Relaxed structures from a DFT study of P on O's site in HfZrO4 (P21)

They can include metastable forms and reference structures, such as a clean host or a free molecule. Learned potentials proposed many of the starting structures, and made any amorphous part.

A periodic cell (Hf16O63PZr16, charge -1), relaxed in r2SCAN:
96
Lattice="-0.0046 0 10.5321 10.0993 0 5.2652 -0.0023 10.1551 5.266" pbc="T T T"
P 1.891 0.312 2.248
Zr 1.136 2.683 2.493
O 2.891 3.242 3.365
O 0.19 6.38 3.869
O 5.345 1.313 3.951
O 0.128 1.402 3.97
O 0.176 3.887 4.075
O 7.931 0.705 4.558
O 2.873 5.783 4.56
O 3.011 0.702 4.743
Hf 3.888 2.542 5.128
Hf 1.203 0.045 5.402
Hf 6.271 0.019 5.495
Hf 1.176 5.134 5.456
O 2.095 8.187 5.804
O 2.189 3.283 5.967
O 7.217 3.261 5.951
O 9.841 1.353 6.414
O 4.885 1.294 6.533
O 4.854 6.341 6.451
O 4.869 3.819 6.686
O 2.121 0.698 7.216
O 7.243 0.705 7.207
O 2.149 5.776 7.201
O 7.203 5.776 7.172
Zr 1.173 2.569 7.72
Zr 6.241 7.586 7.719
Zr 1.232 7.759 7.684
Zr 6.235 2.55 7.764
Zr 9.033 0.05 8.039
Zr 3.864 0.016 8.057
Zr 3.849 5.098 8.078
Zr 8.917 5.127 8.073
Zr 4.136 10.103 8.151
O 2.889 3.233 8.613
O 7.95 3.275 8.604
O 3.062 8.094 8.573
O 7.941 8.296 8.568
O 0.14 1.303 9.085
O 5.264 6.318 9.138
O 0.218 6.4 9.128
O 5.216 1.27 9.155
O 0.197 3.841 9.312
O 5.235 3.795 9.349
O 0.157 8.913 9.346
O 5.327 8.856 9.372
O 2.818 0.738 9.831
O 7.888 0.767 9.827
O 7.895 5.8 9.837
O 2.891 5.744 9.885
Hf 8.902 7.622 10.344
Hf 3.846 2.534 10.382
Hf 8.915 2.582 10.38
Hf 3.887 7.592 10.375
Hf 6.231 0.013 10.674
Hf 1.152 5.114 10.684
Hf 6.207 5.078 10.707
O 2.171 3.286 11.245
O 7.208 3.278 11.233
O 2.188 8.348 11.184
O 7.199 8.309 11.211
O 9.886 1.3 11.743
O 4.85 6.341 11.748
O 9.897 6.379 11.746
O 4.848 1.272 11.76
O 9.761 8.888 11.79
O 4.836 3.809 11.938
O 9.906 3.842 11.928
O 4.864 8.901 11.945
O 7.167 0.709 12.459
O 2.124 5.777 12.464
O 7.203 5.779 12.459
Zr 6.225 2.582 13
Zr 1.17 7.648 12.962
Zr 6.246 7.636 13.001
Zr 8.89 0.018 13.275
Zr 3.851 5.089 13.331
Zr 8.944 5.144 13.325
O 2.9 8.313 13.828
O 7.934 3.274 13.851
O 7.948 8.341 13.854
O 5.23 6.355 14.39
O 0.153 8.878 14.486
O 5.232 3.83 14.59
O 5.234 8.898 14.592
O 7.904 5.823 15.094
Hf 8.898 2.578 15.602
Hf 3.864 7.604 15.608
Hf 8.923 7.648 15.609
Hf 1.069 10.152 15.797
Hf 6.215 5.074 15.956
O 7.253 8.372 16.486
O 9.893 6.397 16.998
O 9.855 3.883 17.159
O 4.888 8.86 17.181
O 9.922 8.926 17.153

A periodic cell (Hf16O63PZr16, charge +1), relaxed in r2SCAN:
96
Lattice="-0.0046 0 10.5321 10.0993 0 5.2652 -0.0023 10.1551 5.266" pbc="T T T"
Zr 1.165 2.825 2.381
P 1.738 0.349 2.455
O 2.886 3.248 3.368
O 0.654 1.089 3.597
O 5.338 1.305 3.948
O 0.157 6.317 3.878
O 0.167 3.763 4.067
O 7.913 0.695 4.562
O 2.822 5.844 4.567
O 3.037 0.652 4.74
Hf 3.882 2.544 5.141
Hf 6.247 0.017 5.498
Hf 1.158 5.089 5.455
O 2.169 8.406 5.926
O 2.195 3.287 5.971
O 7.202 3.262 5.955
O 9.821 1.362 6.416
O 4.865 1.304 6.549
O 4.847 6.361 6.468
O 4.851 3.835 6.669
O 7.198 0.695 7.221
O 2.147 5.805 7.18
O 7.19 5.781 7.171
O 2.146 0.677 7.253
Zr 1.175 2.555 7.708
Zr 6.202 2.574 7.748
Zr 6.234 7.587 7.729
Zr 1.207 7.724 7.709
Zr 3.871 0.007 8.11
Zr 3.836 5.104 8.073
Zr 8.875 5.104 8.066
Zr 4.116 10.105 8.186
O 2.895 3.222 8.598
O 7.953 3.23 8.595
O 3.039 8.133 8.595
O 7.936 8.298 8.585
O 0.11 1.273 9.039
O 0.198 6.383 9.123
O 5.239 1.272 9.192
O 5.251 6.335 9.154
O 0.189 3.823 9.298
O 5.238 3.807 9.332
O 0.162 8.886 9.357
O 5.319 8.871 9.37
O 8.011 0.768 9.802
O 7.873 5.775 9.834
O 2.787 0.747 9.931
O 2.878 5.76 9.874
Hf 3.859 2.54 10.374
Hf 8.836 2.603 10.411
Hf 3.889 7.59 10.378
Hf 8.872 7.589 10.357
Hf 1.001 0.011 10.581
Hf 1.128 5.14 10.643
Hf 6.254 0.022 10.695
Hf 6.17 5.101 10.71
Hf 1.267 10.094 10.759
O 2.169 3.3 11.194
O 7.201 3.301 11.233
O 2.191 8.277 11.24
O 7.183 8.313 11.226
O 9.979 1.296 11.576
O 9.904 6.363 11.742
O 4.827 1.265 11.795
O 4.817 6.348 11.774
O 9.746 8.855 11.809
O 4.826 3.818 11.931
O 9.881 3.823 11.931
O 4.845 8.908 11.965
O 7.221 0.781 12.415
O 2.075 5.687 12.487
O 7.185 5.792 12.452
Zr 6.193 2.595 13.015
Zr 1.169 7.592 13.025
Zr 6.208 7.627 13.014
Zr 8.918 5.134 13.321
Zr 8.905 10.124 13.266
Zr 3.841 5.102 13.355
O 7.903 3.29 13.853
O 2.891 8.313 13.871
O 7.923 8.343 13.864
O 5.213 6.359 14.415
O 0.155 8.852 14.547
O 5.213 3.83 14.592
O 5.234 8.901 14.628
O 7.892 5.837 15.096
Hf 8.867 2.574 15.579
Hf 3.852 7.631 15.644
Hf 8.923 7.635 15.629
Hf 6.2 5.086 15.952
O 7.286 8.418 16.513
O 9.883 6.4 17.003
O 9.83 3.91 17.119
O 4.921 8.892 17.206
O 9.953 8.907 17.211
Zr 8.87 10.133 18.539

A periodic cell (Hf16O63PZr16, charge +3), relaxed in r2SCAN:
96
Lattice="-0.0046 0 10.5321 10.0993 0 5.2652 -0.0023 10.1551 5.266" pbc="T T T"
Zr 1.085 2.684 2.52
O 2.876 3.222 3.342
O 0.251 1.276 3.847
O 0.178 6.339 3.869
O 5.459 1.326 4.012
O 0.189 3.837 4.051
O 2.913 0.755 4.489
O 2.829 5.87 4.553
O 8.123 0.581 4.688
Hf 3.898 2.564 5.125
Hf 1.214 0.017 5.432
Hf 1.164 5.119 5.437
Hf 6.329 0.006 5.526
O 7.197 3.237 5.969
O 2.222 3.336 5.978
O 2.264 8.55 5.979
O 4.865 6.319 6.438
O 4.845 1.263 6.498
O 9.808 1.409 6.565
O 4.86 3.799 6.681
O 2.174 0.733 7.234
O 7.208 5.77 7.155
O 2.17 5.878 7.165
O 7.168 0.681 7.273
Zr 1.173 2.593 7.694
Zr 6.258 7.559 7.716
Zr 6.198 2.54 7.778
Zr 1.145 7.628 7.8
Zr 3.847 5.078 8.044
Zr 8.905 0.028 8.132
Zr 8.9 5.113 8.055
Zr 4.219 10.136 8.293
O 7.948 3.24 8.595
O 7.924 8.293 8.577
O 2.897 8.376 8.6
O 2.866 3.229 8.664
O 0.083 1.353 9.009
O 5.202 6.332 9.105
O 0.185 6.372 9.133
O 5.091 1.263 9.185
O 0.184 3.847 9.316
O 5.249 3.817 9.329
O 0.208 8.915 9.328
O 5.336 8.841 9.399
O 2.835 5.816 9.825
O 7.873 5.81 9.813
O 7.884 0.773 9.857
O 2.704 0.644 10.204
Hf 8.864 7.563 10.333
Hf 3.892 2.63 10.407
Hf 8.905 2.571 10.367
Hf 3.865 7.585 10.364
Hf 0.54 0.096 10.539
Hf 6.208 0.013 10.717
Hf 1.156 5.087 10.693
Hf 6.197 5.104 10.694
O 7.231 3.295 11.235
O 7.237 8.306 11.248
O 2.155 3.222 11.281
O 2.243 8.391 11.253
O 9.921 1.282 11.677
O 4.837 6.363 11.737
O 9.91 6.387 11.741
O 4.844 1.324 11.809
O 4.828 3.849 11.905
O 9.899 3.84 11.909
O 9.831 8.909 11.896
O 4.896 8.895 11.952
O 2.132 5.765 12.449
O 7.19 5.77 12.449
O 7.151 0.74 12.492
Zr 6.219 2.623 12.99
Zr 1.188 7.614 12.988
Zr 6.265 7.613 13.006
Zr 3.833 5.094 13.33
Zr 8.909 5.111 13.32
Zr 3.891 10.102 13.27
O 7.913 3.276 13.893
O 2.896 8.325 13.898
O 7.961 8.328 13.887
O 5.229 6.349 14.391
O 0.119 8.828 14.493
O 5.198 3.834 14.581
O 5.266 8.889 14.602
O 7.898 5.821 15.095
Hf 8.87 2.64 15.615
Hf 3.965 7.569 15.579
Hf 8.926 7.631 15.636
Hf 6.225 5.053 15.951
O 7.298 8.424 16.516
O 9.909 6.38 16.994
P 2.553 10.109 16.977
O 9.873 3.881 17.173
O 4.934 8.861 17.214
O 9.955 8.905 17.16
Zr 8.849 10.126 18.46

A periodic cell (Hf16O63PZr16, atomic moments summing to 0.7 μB), relaxed in r2SCAN:
96
Lattice="-0.0046 0 10.5321 10.0993 0 5.2652 -0.0023 10.1551 5.266" pbc="T T T"
P 1.969 0.363 2.264
Zr 1.127 2.743 2.466
O 2.878 3.264 3.369
O 0.204 1.351 3.89
O 0.184 6.375 3.873
O 5.362 1.317 3.967
O 0.17 3.878 4.063
O 7.939 0.691 4.571
O 2.858 5.807 4.559
O 2.969 0.687 4.667
Hf 3.88 2.547 5.119
Hf 1.198 0.026 5.445
Hf 6.272 0.019 5.513
Hf 1.172 5.128 5.455
O 2.117 8.271 5.839
O 7.204 3.252 5.945
O 2.187 3.281 5.965
O 9.84 1.354 6.428
O 4.855 1.288 6.527
O 4.854 6.34 6.452
O 4.855 3.819 6.671
O 2.133 0.702 7.22
O 7.216 0.708 7.223
O 2.154 5.792 7.192
O 7.196 5.76 7.166
Zr 1.171 2.575 7.717
Zr 6.26 7.561 7.717
Zr 1.242 7.747 7.689
Zr 6.214 2.562 7.756
Zr 8.976 0.042 8.039
Zr 3.86 0.007 8.078
Zr 3.849 5.098 8.074
Zr 8.905 5.133 8.071
Zr 4.222 10.094 8.168
O 2.888 3.227 8.613
O 7.952 3.259 8.591
O 3.06 8.121 8.584
O 7.95 8.287 8.57
O 0.132 1.296 9.076
O 5.26 6.317 9.139
O 0.218 6.402 9.122
O 5.21 1.268 9.164
O 0.195 3.838 9.305
O 5.236 3.794 9.338
O 0.189 8.927 9.32
O 5.35 8.844 9.39
O 7.915 0.758 9.829
O 7.888 5.802 9.833
O 2.792 0.73 9.894
O 2.887 5.751 9.879
Hf 3.844 2.535 10.382
Hf 8.918 2.571 10.36
Hf 3.884 7.588 10.38
Hf 8.894 7.613 10.351
Hf 1.003 0 10.544
Hf 6.238 0.005 10.675
Hf 1.145 5.126 10.666
Hf 6.202 5.077 10.703
O 2.162 3.286 11.239
O 7.226 3.269 11.222
O 2.191 8.343 11.2
O 7.208 8.316 11.229
O 9.891 1.296 11.72
O 9.904 6.384 11.744
O 4.849 1.267 11.769
O 4.848 6.341 11.752
O 9.775 8.899 11.807
O 4.839 3.808 11.928
O 9.902 3.84 11.918
O 4.862 8.9 11.958
O 7.158 0.705 12.465
O 2.111 5.758 12.464
O 7.201 5.775 12.453
Zr 6.23 2.593 12.991
Zr 1.173 7.631 12.971
Zr 6.239 7.628 13.008
Zr 8.878 0.009 13.271
Zr 3.85 5.093 13.334
Zr 8.941 5.141 13.319
O 2.897 8.309 13.84
O 7.932 3.273 13.851
O 7.948 8.349 13.858
O 5.227 6.354 14.395
O 0.151 8.879 14.499
O 5.223 3.827 14.582
O 5.233 8.893 14.604
O 7.905 5.829 15.089
Hf 8.886 2.58 15.598
Hf 3.862 7.608 15.618
Hf 8.934 7.648 15.602
Hf 6.211 5.074 15.944
O 7.27 8.372 16.489
O 9.89 6.399 16.996
O 9.841 3.896 17.142
O 4.912 8.857 17.191
O 9.928 8.922 17.16

A periodic cell (Hf16O63PZr16, charge +2, atomic moments summing to 0.7 μB), relaxed in r2SCAN:
96
Lattice="-0.0046 0 10.5321 10.0993 0 5.2652 -0.0023 10.1551 5.266" pbc="T T T"
Zr 1.145 2.869 2.436
P 1.829 0.518 2.832
O 2.898 3.287 3.386
O 0.287 1.276 3.857
O 5.235 1.29 3.931
O 0.173 6.363 3.891
O 0.16 3.864 4.062
O 2.683 0.589 4.326
O 7.927 0.708 4.597
O 2.839 5.842 4.554
Hf 3.915 2.621 5.122
Hf 6.24 0.015 5.49
Hf 1.173 5.116 5.462
O 7.201 3.233 5.937
O 2.191 3.274 5.957
O 2.205 8.424 5.959
O 4.801 1.271 6.466
O 10.021 1.324 6.468
O 4.859 6.329 6.455
O 4.843 3.815 6.641
O 2.168 0.713 7.15
O 7.211 0.719 7.207
O 7.198 5.749 7.159
O 2.161 5.825 7.179
Zr 1.17 2.565 7.726
Zr 6.224 2.57 7.735
Zr 6.289 7.542 7.723
Zr 1.218 7.72 7.739
Zr 4.227 10.033 8.032
Zr 3.87 0.003 8.084
Zr 3.849 5.108 8.064
Zr 8.895 5.13 8.078
O 2.887 3.24 8.604
O 7.951 3.243 8.596
O 3.043 8.198 8.569
O 7.961 8.28 8.596
O 0.159 1.262 9.097
O 5.225 1.268 9.133
O 5.246 6.332 9.14
O 0.2 6.366 9.114
O 0.198 3.814 9.299
O 5.245 3.806 9.316
O 5.338 8.869 9.343
O 0.139 8.87 9.388
O 7.95 0.757 9.833
O 7.875 5.809 9.826
O 2.803 0.75 9.914
O 2.863 5.798 9.851
Hf 3.861 2.551 10.357
Hf 8.896 2.58 10.372
Hf 3.875 7.598 10.363
Hf 8.892 7.604 10.382
Hf 1.136 5.127 10.642
Hf 6.192 5.081 10.7
Hf 1.066 10.08 10.857
O 2.185 3.312 11.227
O 7.237 3.268 11.235
O 2.187 8.325 11.24
O 7.218 8.35 11.237
O 4.835 1.246 11.732
O 9.844 1.277 11.747
O 4.832 6.344 11.743
O 9.907 6.373 11.749
O 4.852 3.8 11.925
O 9.912 3.823 11.916
O 4.85 8.9 11.939
O 9.839 8.889 11.869
O 7.197 5.782 12.442
O 7.122 0.676 12.486
O 2.093 5.712 12.476
Zr 6.227 2.57 12.998
Zr 1.181 7.581 13.022
Zr 6.221 7.62 12.997
Zr 8.85 0.005 13.331
Zr 3.861 5.099 13.325
Zr 8.925 5.108 13.307
Zr 8.911 10.144 13.313
O 7.939 3.236 13.865
O 2.873 8.336 13.882
O 7.922 8.349 13.864
O 5.224 6.353 14.395
O 5.24 3.827 14.576
O 0.165 8.882 14.574
O 5.23 8.892 14.593
O 7.899 5.81 15.076
Hf 8.911 2.555 15.61
Hf 3.869 7.605 15.624
Hf 8.902 7.588 15.62
Hf 6.219 5.073 15.937
Hf 1.067 10.113 15.858
Hf 6.259 10.15 15.918
O 7.285 8.372 16.496
O 9.894 6.385 17.004
O 9.8 3.896 17.108
O 4.956 8.818 17.147
O 9.913 8.885 17.25

A periodic cell (Hf16O63PZr16, charge +5), relaxed in r2SCAN:
96
Lattice="-0.0046 0 10.5321 10.0993 0 5.2652 -0.0023 10.1551 5.266" pbc="T T T"
O 2.086 0.877 1.657
Zr 1.299 2.809 2.446
Zr 4 0.007 2.861
O 0.25 1.069 3.277
O 2.942 3.311 3.371
O 5.235 1.298 3.899
O 0.081 6.215 3.852
O 0.203 3.693 4.037
O 2.734 0.739 4.439
Hf 3.861 2.566 5.128
Hf 6.26 0.061 5.434
Hf 1.121 5.111 5.413
O 2.175 3.316 5.934
O 7.237 3.333 5.952
O 2.19 8.355 6.082
O 4.844 1.283 6.456
O 4.811 6.367 6.475
O 4.826 3.83 6.635
O 7.218 0.88 7.125
O 2.167 5.734 7.115
O 2.199 0.757 7.17
O 7.183 5.816 7.17
Zr 1.179 2.584 7.678
Zr 6.208 2.622 7.708
Zr 6.189 7.616 7.731
P 1.079 10.096 7.728
Zr 3.957 0.08 8.037
Zr 8.843 4.986 7.997
Zr 1.425 7.433 7.985
Zr 3.88 5.084 8.055
O 7.91 3.24 8.631
O 2.865 3.313 8.603
O 3.101 8.306 8.638
O 7.816 8.375 8.681
O 0.196 1.207 9.133
O 5.322 1.304 9.133
O 0.184 3.81 9.24
O 0.117 6.343 9.174
O 5.205 6.362 9.183
O 5.224 3.847 9.295
O 5.308 8.946 9.35
O 0.008 8.881 9.462
O 2.969 0.87 9.729
O 2.677 6.011 9.68
O 7.912 0.724 9.799
O 7.832 5.785 9.773
Hf 3.903 2.585 10.329
Hf 8.777 7.481 10.31
Hf 8.834 2.56 10.389
Hf 3.924 7.648 10.386
Hf 1.146 5.065 10.628
Hf 6.182 0.018 10.735
Hf 6.166 5.071 10.696
Hf 1.225 10.031 10.848
O 7.214 3.299 11.229
O 2.244 3.365 11.209
O 2.241 8.316 11.338
O 7.485 8.592 11.472
O 9.943 1.26 11.606
O 4.807 1.287 11.772
O 4.796 6.337 11.756
O 9.941 6.595 11.789
O 10.061 9.859 11.849
O 4.863 3.828 11.922
O 9.861 3.894 11.875
O 4.915 8.886 11.918
O 7.209 0.772 12.428
O 2.113 5.692 12.43
O 7.21 5.875 12.36
Zr 6.185 2.574 12.99
Zr 6.134 7.566 13.001
Zr 1.152 7.474 13.058
Zr 3.87 5.101 13.334
Zr 8.898 5.175 13.295
Zr 8.476 9.894 13.371
O 7.906 3.325 13.829
O 7.79 8.167 14.018
O 2.625 8.632 14.074
O 5.18 6.367 14.416
O 5.225 3.831 14.587
O 0.048 8.713 14.608
O 5.169 8.902 14.586
O 2.731 5.974 14.994
O 7.901 0.821 15.068
O 7.87 5.769 15.087
Hf 8.818 2.613 15.447
Hf 1.447 9.864 15.439
Hf 8.867 7.55 15.743
Hf 3.856 7.62 15.666
Hf 6.194 5.091 15.952
O 7.247 8.422 16.575
O 9.882 6.241 17.012
O 9.863 3.612 17.109
O 4.858 8.914 17.196
O 9.946 8.808 17.307
Zr 8.852 10.11 18.583

A periodic cell (Hf16O63PZr16, charge +4, atomic moments summing to 0.7 μB), relaxed in r2SCAN:
96
Lattice="-0.0046 0 10.5321 10.0993 0 5.2652 -0.0023 10.1551 5.266" pbc="T T T"
Zr 1.09 2.718 2.546
Zr 4.188 0.006 3.086
O 2.892 3.211 3.345
O 0.257 1.281 3.851
O 0.181 6.344 3.869
O 5.458 1.322 4.03
O 0.188 3.848 4.057
O 2.903 0.765 4.509
O 2.836 5.848 4.539
O 8.159 0.574 4.708
Hf 3.903 2.579 5.144
Hf 1.197 0.016 5.445
Hf 1.162 5.127 5.441
Hf 6.343 0.009 5.53
O 2.257 8.525 5.922
O 7.207 3.236 5.978
O 2.222 3.345 5.984
O 4.872 6.322 6.429
O 4.854 1.264 6.505
O 9.904 1.392 6.568
O 4.866 3.8 6.686
O 2.171 0.732 7.238
O 7.207 5.79 7.159
O 2.174 5.889 7.16
O 7.189 0.695 7.269
Zr 1.175 2.598 7.69
Zr 6.238 7.57 7.703
Zr 6.203 2.542 7.784
Zr 1.136 7.608 7.826
Zr 3.847 5.081 8.04
Zr 8.913 0.025 8.141
Zr 8.896 5.12 8.053
O 7.948 3.247 8.601
O 7.908 8.292 8.571
O 2.892 8.395 8.591
O 2.864 3.235 8.671
O 0.095 1.345 9.012
O 5.2 6.343 9.099
O 0.175 6.368 9.141
O 5.071 1.263 9.201
O 0.183 3.841 9.315
O 5.25 3.825 9.328
O 0.2 8.912 9.343
O 5.33 8.86 9.383
O 2.829 5.825 9.816
O 7.877 5.809 9.815
O 7.878 0.774 9.858
O 2.699 0.604 10.188
Hf 8.862 7.552 10.329
Hf 8.903 2.575 10.369
Hf 3.896 2.655 10.408
Hf 3.864 7.579 10.364
Hf 0.533 0.079 10.502
Hf 6.195 0.023 10.702
Hf 1.156 5.083 10.691
Hf 6.201 5.103 10.693
O 7.225 3.28 11.243
O 7.253 8.317 11.249
O 2.239 8.391 11.248
O 2.156 3.218 11.284
O 9.905 1.283 11.687
O 4.84 6.361 11.729
O 9.909 6.395 11.749
O 4.77 1.309 11.833
O 4.838 3.844 11.902
O 9.898 3.844 11.907
O 4.907 8.893 11.928
O 9.88 8.924 11.907
O 2.13 5.754 12.445
O 7.194 5.767 12.444
O 7.114 0.727 12.495
Zr 6.221 2.621 12.998
Zr 1.189 7.604 12.975
Zr 6.275 7.612 12.995
Zr 3.898 10.093 13.241
Zr 3.833 5.078 13.317
Zr 8.905 5.106 13.322
O 7.912 3.263 13.906
O 2.902 8.316 13.878
O 7.97 8.327 13.882
O 5.242 6.334 14.372
O 0.104 8.824 14.487
O 5.205 3.829 14.584
O 5.276 8.886 14.575
O 7.897 5.82 15.096
Hf 3.993 7.521 15.527
Hf 8.883 2.639 15.627
Hf 8.908 7.63 15.643
Hf 6.237 5.043 15.956
O 7.255 8.428 16.508
P 2.716 9.989 16.867
O 9.909 6.379 16.991
O 9.868 3.878 17.173
O 4.84 8.887 17.169
O 9.939 8.903 17.164
Zr 8.831 10.125 18.454

A periodic cell (Hf16O63PZr16, charge -1), relaxed in r2SCAN:
96
Lattice="-0.0046 0 10.5321 10.0993 0 5.2652 -0.0023 10.1551 5.266" pbc="T T T"
O 2.317 0.845 1.787
Zr 1.246 2.814 2.3
Zr 3.846 0.039 2.8
O 2.936 3.257 3.342
P 0.44 1.161 3.783
O 5.253 1.289 3.853
O 0.154 6.377 3.895
O 0.164 3.91 4.033
O 7.897 0.739 4.564
O 2.823 5.858 4.559
O 3.013 0.586 4.669
Hf 3.857 2.512 5.098
Hf 6.201 0.035 5.418
Hf 1.158 5.092 5.44
O 2.198 3.298 5.943
O 7.227 3.275 5.95
O 2.209 8.375 6.001
O 9.933 1.317 6.362
O 4.854 1.297 6.482
O 4.833 6.359 6.471
O 4.862 3.824 6.655
O 2.183 0.719 7.217
O 7.171 0.77 7.154
O 2.136 5.787 7.195
O 7.19 5.807 7.175
Zr 1.164 2.549 7.723
Zr 6.235 2.58 7.726
Zr 6.227 7.645 7.74
Zr 1.165 7.627 7.776
Zr 3.848 5.082 8.049
Zr 3.903 0.024 8.07
Zr 8.886 5.121 8.079
O 2.913 3.231 8.546
O 7.899 3.331 8.634
O 2.886 8.342 8.616
O 7.947 8.309 8.626
O 0.206 1.272 9.12
O 5.241 1.288 9.114
O 0.152 6.283 9.108
O 5.22 6.349 9.124
O 0.199 3.802 9.284
O 5.222 3.824 9.325
O 5.293 8.88 9.316
O 0.169 8.702 9.434
O 2.874 0.733 9.787
O 7.84 0.755 9.813
O 2.836 5.85 9.806
O 7.867 5.861 9.845
Hf 3.89 2.522 10.333
Hf 3.902 7.628 10.33
Hf 8.935 2.543 10.353
Hf 8.927 7.65 10.378
Hf 1.142 5.13 10.63
Hf 1.192 0.047 10.719
Hf 6.23 0.013 10.717
Hf 6.209 5.069 10.696
Hf 1.232 10.009 10.877
O 2.203 3.331 11.062
O 7.21 3.291 11.23
O 2.225 8.203 11.294
O 7.283 8.427 11.289
O 4.9 1.299 11.706
O 4.827 6.356 11.733
O 9.879 6.357 11.741
O 9.856 1.249 11.819
O 4.833 3.82 11.928
O 9.911 3.811 11.903
O 4.864 8.899 11.91
O 9.946 8.889 11.95
O 7.197 0.699 12.471
O 2.09 5.636 12.492
O 7.166 5.783 12.457
Zr 6.224 2.553 12.98
Zr 6.19 7.617 12.992
Zr 1.196 7.57 13.071
Zr 3.877 5.088 13.348
Zr 8.887 5.067 13.304
Zr 8.781 10.051 13.264
Zr 8.921 0.021 13.352
O 7.945 3.229 13.843
O 7.894 8.234 13.903
O 2.909 8.321 13.882
O 5.228 6.359 14.415
O 5.242 3.821 14.592
O 0.203 8.899 14.639
O 5.248 8.902 14.594
O 7.897 5.757 15.104
Hf 8.921 2.551 15.613
Hf 3.865 7.647 15.651
Hf 8.891 7.563 15.659
Hf 6.199 5.076 15.968
O 7.25 8.375 16.523
O 9.912 6.37 17.013
O 9.831 3.893 17.106
O 4.853 8.896 17.205
O 9.949 8.851 17.299

A periodic cell (Hf16O63PZr16, charge +1), relaxed in r2SCAN:
96
Lattice="-0.0046 0 10.5321 10.0993 0 5.2652 -0.0023 10.1551 5.266" pbc="T T T"
O 1.95 0.735 2.224
Zr 1.214 2.94 2.331
Zr 3.923 0.005 2.857
O 2.94 3.246 3.346
P 0.715 0.877 3.446
O 5.279 1.299 3.867
O 0.14 6.337 3.899
O 0.156 3.826 4.041
O 7.885 0.732 4.532
O 2.799 5.887 4.55
O 3.071 0.589 4.715
Hf 3.871 2.533 5.119
Hf 6.201 0.062 5.433
Hf 1.149 5.084 5.445
O 2.197 3.298 5.935
O 7.212 3.283 5.938
O 2.242 8.444 6.046
O 9.955 1.338 6.279
O 4.851 1.321 6.518
O 4.836 6.381 6.48
O 4.849 3.849 6.64
O 7.16 0.811 7.141
O 2.14 5.796 7.18
O 7.195 5.831 7.159
O 2.202 0.697 7.255
Zr 1.175 2.541 7.689
Zr 6.217 2.611 7.71
Zr 6.235 7.642 7.733
Zr 1.177 7.615 7.78
Zr 3.848 5.096 8.049
Zr 3.912 0.032 8.111
Zr 8.866 5.126 8.061
O 2.915 3.226 8.55
O 7.919 3.308 8.604
O 7.934 8.326 8.641
O 2.886 8.356 8.65
O 0.153 1.242 9.003
O 0.159 6.277 9.106
O 5.225 6.371 9.139
O 5.271 1.298 9.169
O 0.205 3.782 9.272
O 5.236 3.847 9.304
O 5.28 8.909 9.315
O 0.177 8.683 9.463
O 7.983 0.744 9.749
O 2.843 5.841 9.81
O 7.854 5.864 9.832
O 2.854 0.754 9.923
Hf 3.896 2.564 10.335
Hf 3.902 7.621 10.344
Hf 8.865 2.572 10.354
Hf 8.911 7.628 10.384
Hf 1.134 5.121 10.61
Hf 1.127 0.012 10.655
Hf 6.252 0.041 10.713
Hf 6.19 5.103 10.687
Hf 1.308 9.971 10.866
O 2.2 3.307 11.096
O 7.229 3.302 11.197
O 2.238 8.166 11.327
O 7.324 8.494 11.346
O 9.972 1.244 11.572
O 9.882 6.351 11.741
O 4.806 1.285 11.77
O 4.81 6.363 11.751
O 4.852 3.831 11.91
O 9.886 3.799 11.898
O 4.864 8.916 11.927
O 9.956 8.868 11.943
O 7.235 0.793 12.394
O 7.163 5.799 12.437
O 2.057 5.568 12.511
Zr 6.204 2.583 12.994
Zr 6.158 7.602 13.005
Zr 1.205 7.542 13.094
Zr 8.675 9.941 13.183
Zr 8.886 5.079 13.303
Zr 3.867 5.087 13.358
O 7.92 3.257 13.825
O 7.876 8.198 13.922
O 2.9 8.354 13.913
O 5.213 6.364 14.424
O 5.234 3.832 14.582
O 5.258 8.911 14.616
O 0.19 8.871 14.65
O 7.898 5.764 15.104
Hf 8.898 2.552 15.576
Hf 8.9 7.556 15.679
Hf 3.859 7.66 15.665
Hf 6.198 5.087 15.955
O 7.297 8.446 16.548
O 9.921 6.374 17.018
O 9.803 3.915 17.087
O 4.903 8.923 17.212
O 9.992 8.853 17.329
Zr 8.889 10.144 18.559
